Relaxed surfaces of CeCoGe (P4/nmm)

Miller indices refer to the conventional cell with roughly a = 4.0 Å, c = 6.7 Å. A slab's termination, or an adsorbate's site, needn't be the most stable one. Unless it was free, the lattice is the bulk crystal's, which may come from another functional.

A (001) slab (4 Ce, 4 Co and 4 Ge atoms, net moment 4.7 μB), relaxed in PBEsol:
12
Lattice="4.0968 0 0 0 4.0968 0 0 0 26.2261" pbc="T T F"
Ce 1.024 1.024 7.877
Ge 3.073 3.073 8.526
Co 3.073 1.024 9.789
Co 1.024 3.073 9.789
Ge 1.024 1.024 11.106
Ce 3.073 3.073 11.874
Ce 1.024 1.024 14.352
Ge 3.073 3.073 15.12
Co 3.073 1.024 16.437
Co 1.024 3.073 16.437
Ge 1.024 1.024 17.7
Ce 3.073 3.073 18.349

A (100) slab (6 Ce, 6 Co and 6 Ge atoms, net moment 5.3 μB), relaxed in PBEsol:
18
Lattice="4.0968 0 0 0 6.5613 0 0 0 25.8221" pbc="T T F"
Ge 1.024 1.25 7.715
Ce 1.024 4.807 7.713
Co 3.073 0.14 8.143
Ce 3.073 2.003 9.74
Co 1.024 6.467 9.833
Ge 3.073 5.144 9.904
Ge 1.024 1.256 11.833
Co 3.073 6.527 11.894
Ce 1.024 4.49 11.972
Co 1.024 0.034 13.928
Ce 3.073 2.072 13.85
Ge 3.073 5.305 13.989
Ge 1.024 1.417 15.919
Co 3.073 0.095 15.989
Ce 1.024 4.558 16.082
Co 1.024 6.421 17.679
Ce 3.073 1.754 18.109
Ge 3.073 5.311 18.107

A (103) slab (12 Ce, 12 Co and 12 Ge atoms, net moment 11.6 μB), relaxed in PBEsol:
36
Lattice="4.0968 0 0 0 13.9322 0 0 0 28.4466" pbc="T T F"
Ge 1.024 1.84 7.947
Ce 3.073 13.653 8.186
Co 3.073 1.89 9.078
Ge 1.024 11.996 9.668
Co 1.024 0.441 10.025
Ce 3.073 9.833 10.04
Ce 1.024 3.182 10.637
Co 3.073 12.516 10.836
Ge 3.073 0.993 11.238
Ge 1.024 8.263 11.577
Co 1.024 10.678 11.704
Ce 3.073 6.108 11.975
Co 3.073 8.831 12.696
Ce 1.024 13.406 12.751
Ge 3.073 11.25 12.894
Ge 1.024 4.659 13.587
Co 1.024 7.075 13.692
Ce 3.073 2.537 13.924
Ce 1.024 9.823 14.522
Co 3.073 5.285 14.755
Ge 3.073 7.701 14.859
Ge 1.024 1.11 15.553
Ce 3.073 12.886 15.696
Co 1.024 3.529 15.751
Ce 1.024 6.252 16.471
Co 3.073 1.682 16.742
Ge 3.073 4.097 16.87
Ge 1.024 11.367 17.209
Co 1.024 13.776 17.611
Ce 3.073 9.178 17.809
Ce 1.024 2.527 18.406
Co 3.073 11.919 18.422
Ge 3.073 0.364 18.779
Co 1.024 10.47 19.369
Ce 1.024 12.639 20.26
Ge 3.073 10.52 20.499

A (112) slab (10 Ce, 10 Co and 10 Ge atoms, net moment 6.2 μB), relaxed in PBEsol:
30
Lattice="5.7938 0 0 0 8.7532 0 0 0 24.7982" pbc="T T F"
Ce 0 1.526 7.654
Ge 2.897 4.796 7.893
Ge 2.897 0.807 8.27
Ce 0 5.3 8.342
Co 1.665 2.831 8.469
Co 4.129 2.831 8.469
Ce 2.897 7.22 9.906
Co 1.478 1.008 10.241
Co 4.316 1.008 10.241
Ge 0 3.022 10.21
Ge 0 7.931 10.322
Ce 2.897 3.637 10.763
Ge 2.897 0.994 12.143
Ce 0 5.532 12.073
Co 1.371 7.919 12.399
Co 4.422 7.919 12.399
Ce 0 1.553 12.725
Ge 2.897 6.091 12.655
Ce 2.897 3.448 14.035
Ge 0 7.907 14.476
Ge 0 4.063 14.588
Co 1.478 6.076 14.557
Co 4.316 6.076 14.557
Ce 2.897 8.618 14.892
Co 1.665 4.254 16.329
Co 4.129 4.254 16.329
Ce 0 1.785 16.456
Ge 2.897 6.278 16.528
Ge 2.897 2.289 16.905
Ce 0 5.559 17.144

A (201) slab (12 Ce, 12 Co and 12 Ge atoms, net moment 10.8 μB), relaxed in PBEsol:
36
Lattice="4.0968 0 0 0 13.7472 0 0 0 28.0738" pbc="T T F"
Ge 1.024 5.041 7.703
Co 3.073 5.855 8.485
Ce 1.024 7.849 8.715
Ce 3.073 3.631 9.317
Ge 1.024 11.027 9.744
Co 1.024 5.491 10.171
Co 3.073 11.928 10.484
Ce 1.024 0.175 10.59
Ge 3.073 6.744 10.639
Ge 1.024 3.514 11.533
Ce 3.073 9.746 11.489
Co 3.073 4.743 12.016
Co 1.024 11.696 12.163
Ge 3.073 12.919 12.622
Ce 1.024 6.717 12.781
Ce 3.073 2.191 13.259
Ge 1.024 9.84 13.695
Co 1.024 4.088 13.895
Co 3.073 11.039 14.179
Ge 3.073 5.287 14.379
Ce 1.024 12.935 14.815
Ce 3.073 8.409 15.293
Ge 1.024 2.208 15.452
Co 3.073 3.43 15.911
Co 1.024 10.384 16.058
Ge 3.073 11.613 16.54
Ce 1.024 5.381 16.585
Ge 1.024 8.383 17.434
Ce 3.073 1.205 17.484
Co 1.024 3.199 17.59
Co 3.073 9.636 17.903
Ge 3.073 4.1 18.33
Ce 1.024 11.496 18.757
Ce 3.073 7.278 19.359
Co 1.024 9.272 19.589
Ge 3.073 10.086 20.37

A (102) slab (10 Ce, 10 Co and 10 Ge atoms, net moment 10.5 μB), relaxed in PBEsol:
30
Lattice="4.0968 0 0 0 10.497 0 0 0 29.0989" pbc="T T F"
Ge 1.024 2.738 7.883
Ce 3.073 0.703 8.515
Co 3.073 3.003 8.981
Co 1.024 1.768 10.188
Ce 1.024 4.571 10.264
Ge 1.024 9.865 10.292
Ce 3.073 7.785 11.027
Co 3.073 0.099 11.336
Ge 3.073 2.538 11.271
Co 1.024 8.984 12.543
Ge 1.024 6.58 12.86
Ce 1.024 1.341 13.046
Ce 3.073 4.558 13.632
Ge 3.073 9.754 13.594
Co 3.073 7.364 13.9
Co 1.024 5.843 15.199
Ge 1.024 3.453 15.505
Ce 1.024 8.649 15.467
Ce 3.073 1.369 16.053
Ge 3.073 6.627 16.239
Co 3.073 4.223 16.556
Ge 1.024 0.172 17.828
Co 1.024 2.611 17.763
Ce 1.024 5.422 18.072
Ge 3.073 3.342 18.807
Ce 3.073 8.636 18.835
Co 3.073 0.942 18.911
Co 1.024 10.204 20.118
Ce 1.024 2.007 20.584
Ge 3.073 10.469 21.216

A (203) slab (14 Ce, 14 Co and 14 Ge atoms, net moment 13.5 μB), relaxed in PBEsol:
42
Lattice="4.0968 0 0 0 17.9794 0 0 0 27.793" pbc="T T F"
Ge 1.024 3.357 7.842
Ce 3.073 1.448 8.791
Co 3.073 3.782 8.888
Ge 1.024 10.879 9.283
Ce 1.024 5.541 9.911
Ce 3.073 8.947 10.207
Co 1.024 2.772 10.268
Co 3.073 11.279 10.329
Ge 1.024 0.429 10.768
Ge 3.073 3.684 11.223
Ce 1.024 13.067 11.354
Co 3.073 1.288 11.707
Co 1.024 10.306 11.725
Ce 3.073 16.464 11.751
Ge 1.024 7.961 12.199
Ge 3.073 11.232 12.663
Co 1.024 17.882 13.141
Ce 1.024 2.756 13.17
Ce 3.073 6.057 13.181
Co 3.073 8.849 13.185
Ge 1.024 15.535 13.704
Ge 3.073 0.82 14.089
Co 1.024 7.506 14.608
Ce 1.024 10.298 14.612
Ce 3.073 13.599 14.623
Co 3.073 16.452 14.652
Ge 1.024 5.123 15.13
Ge 3.073 8.394 15.594
Ce 1.024 17.871 16.042
Co 3.073 6.049 16.068
Co 1.024 15.067 16.086
Ce 3.073 3.288 16.439
Ge 1.024 12.671 16.57
Ge 3.073 15.926 17.025
Co 1.024 5.076 17.463
Co 3.073 13.583 17.524
Ce 1.024 7.408 17.586
Ce 3.073 10.813 17.882
Ge 3.073 5.476 18.51
Co 1.024 12.573 18.905
Ce 1.024 14.907 19.002
Ge 3.073 12.998 19.951

A (223) slab (18 Ce, 18 Co and 18 Ge atoms, net moment 9 μB), relaxed in PBEsol:
54
Lattice="5.7938 0 0 2.8969 15.7394 0 0 0 26.2448" pbc="T T F"
Ge 2.897 14.596 8.089
Ce 5.794 14.867 8.238
Ce 5.794 10.836 8.322
Ge 2.897 10.623 8.835
Co 4.108 12.668 8.816
Co 7.48 12.668 8.816
Ge 2.897 5.711 9.095
Ce 5.794 1.802 9.424
Ce 5.794 6.074 9.352
Ge 2.897 1.783 9.887
Co 1.687 3.832 9.875
Co 4.107 3.832 9.875
Ge 5.794 12.901 10.475
Ce 2.897 8.399 10.695
Co 4.34 10.93 10.77
Co 7.248 10.93 10.77
Ce 2.897 13.548 10.988
Ge 5.794 9.081 11.059
Ge 5.794 4.131 11.507
Co 1.532 2.247 11.897
Co 4.262 2.247 11.897
Ce 5.794 15.56 12.023
Ce 2.897 4.818 12.056
Ge 5.794 0.504 12.346
Ge 2.897 11.113 12.682
Ce 5.794 6.904 13.077
Co 4.44 9.341 13.122
Co 7.148 9.341 13.122
Ce 5.794 11.779 13.168
Ge 2.897 7.569 13.562
Ge 2.897 2.439 13.899
Ce 5.794 3.123 14.222
Ce 2.897 13.864 14.188
Co 1.365 0.696 14.347
Co 4.429 0.696 14.347
Ge 5.794 14.552 14.738
Ge 5.794 9.602 15.186
Ce 2.897 5.135 15.257
Co 1.454 7.753 15.474
Co 4.34 7.753 15.474
Ce 2.897 10.284 15.55
Ge 5.794 5.781 15.77
Ge 5.794 1.16 16.357
Co 4.107 14.85 16.37
Co 7.481 14.85 16.37
Ce 2.897 1.141 16.82
Ce 5.794 12.609 16.893
Ge 2.897 12.971 17.15
Co 1.686 6.015 17.429
Co 4.108 6.015 17.429
Ge 2.897 8.06 17.41
Ce 5.794 7.847 17.923
Ce 5.794 3.816 18.007
Ge 2.897 4.086 18.156

A (301) slab (16 Ce, 16 Co and 16 Ge atoms, net moment 13.1 μB), relaxed in PBEsol:
48
Lattice="4.0968 0 0 0 20.1057 0 0 0 26.1281" pbc="T T F"
Ge 1.024 5.303 7.779
Ce 3.073 18.002 8.33
Co 3.073 6.214 8.457
Ce 1.024 8.169 8.45
Ge 1.024 11.471 8.995
Ge 3.073 0.728 9.1
Co 1.024 19.632 9.215
Ce 3.073 3.975 9.443
Co 3.073 12.433 9.617
Ce 1.024 14.458 9.55
Co 1.024 6.028 10.166
Ge 3.073 7.283 10.526
Ge 1.024 17.648 10.498
Co 3.073 18.992 10.786
Ce 3.073 10.36 10.87
Ce 1.024 0.948 11.256
Co 1.024 12.331 11.343
Ge 3.073 13.6 11.64
Ge 1.024 4.203 11.69
Co 3.073 5.438 12.106
Ce 3.073 16.581 12.336
Ce 1.024 7.428 12.679
Co 1.024 18.553 12.751
Ge 1.024 10.623 13.054
Ge 3.073 19.826 13.074
Ce 3.073 2.915 13.449
Co 3.073 11.895 13.377
Ce 1.024 13.868 13.792
Co 1.024 4.905 14.022
Ge 3.073 6.14 14.438
Ge 1.024 16.848 14.488
Co 3.073 18.118 14.785
Ce 3.073 9.395 14.872
Co 1.024 11.456 15.342
Ce 1.024 20.088 15.258
Ge 1.024 3.059 15.602
Ge 3.073 12.801 15.63
Co 3.073 4.315 15.962
Co 1.024 18.016 16.511
Ce 3.073 15.99 16.578
Ce 1.024 6.368 16.685
Co 3.073 10.817 16.913
Ge 1.024 9.615 17.028
Ge 3.073 18.977 17.133
Ce 3.073 2.174 17.678
Co 1.024 4.129 17.671
Ce 1.024 12.447 17.798
Ge 3.073 5.04 18.349

A (302) slab (18 Ce, 18 Co and 18 Ge atoms, net moment 16.2 μB), relaxed in PBEsol:
54
Lattice="4.0968 0 0 0 21.3211 0 0 0 28.5394" pbc="T T F"
Ge 1.024 4.821 7.72
Co 3.073 5.558 8.576
Ce 1.024 7.522 8.988
Ge 1.024 18.337 9.037
Ce 3.073 3.269 9.2
Co 3.073 19.069 9.884
Co 1.024 5.041 10.22
Ce 1.024 21.104 10.219
Ge 1.024 10.577 10.312
Ce 3.073 16.835 10.556
Ge 3.073 6.242 10.803
Co 3.073 11.405 11.134
Ge 1.024 2.946 11.398
Ce 1.024 13.377 11.434
Co 1.024 18.635 11.529
Ce 3.073 9.139 11.932
Co 3.073 4.126 11.996
Ge 3.073 19.842 12.087
Co 1.024 11.01 12.783
Ge 1.024 16.596 12.763
Ce 1.024 6.003 12.936
Ce 3.073 1.471 12.999
Ge 3.073 12.182 13.359
Co 3.073 17.769 13.371
Co 1.024 3.288 13.809
Ge 1.024 9.014 14.136
Ce 1.024 19.656 14.235
Ce 3.073 15.114 14.305
Ge 3.073 4.435 14.403
Co 3.073 10.161 14.73
Ge 1.024 1.267 15.181
Co 1.024 17.001 15.168
Ce 1.024 11.978 15.541
Ce 3.073 7.446 15.603
Co 3.073 2.439 15.756
Ge 3.073 18.174 15.777
Co 1.024 9.324 16.543
Ge 1.024 14.928 16.453
Ce 1.024 4.31 16.608
Co 3.073 16.136 17.01
Ce 3.073 0.072 17.106
Ge 3.073 10.504 17.142
Co 1.024 2.044 17.406
Ge 1.024 7.207 17.736
Ce 1.024 17.935 17.984
Ge 3.073 2.872 18.227
Co 3.073 8.408 18.319
Ce 3.073 13.666 18.321
Co 1.024 15.702 18.655
Ce 1.024 10.18 19.34
Ge 3.073 16.433 19.502
Ce 3.073 5.927 19.552
Co 1.024 7.891 19.964
Ge 3.073 8.628 20.82
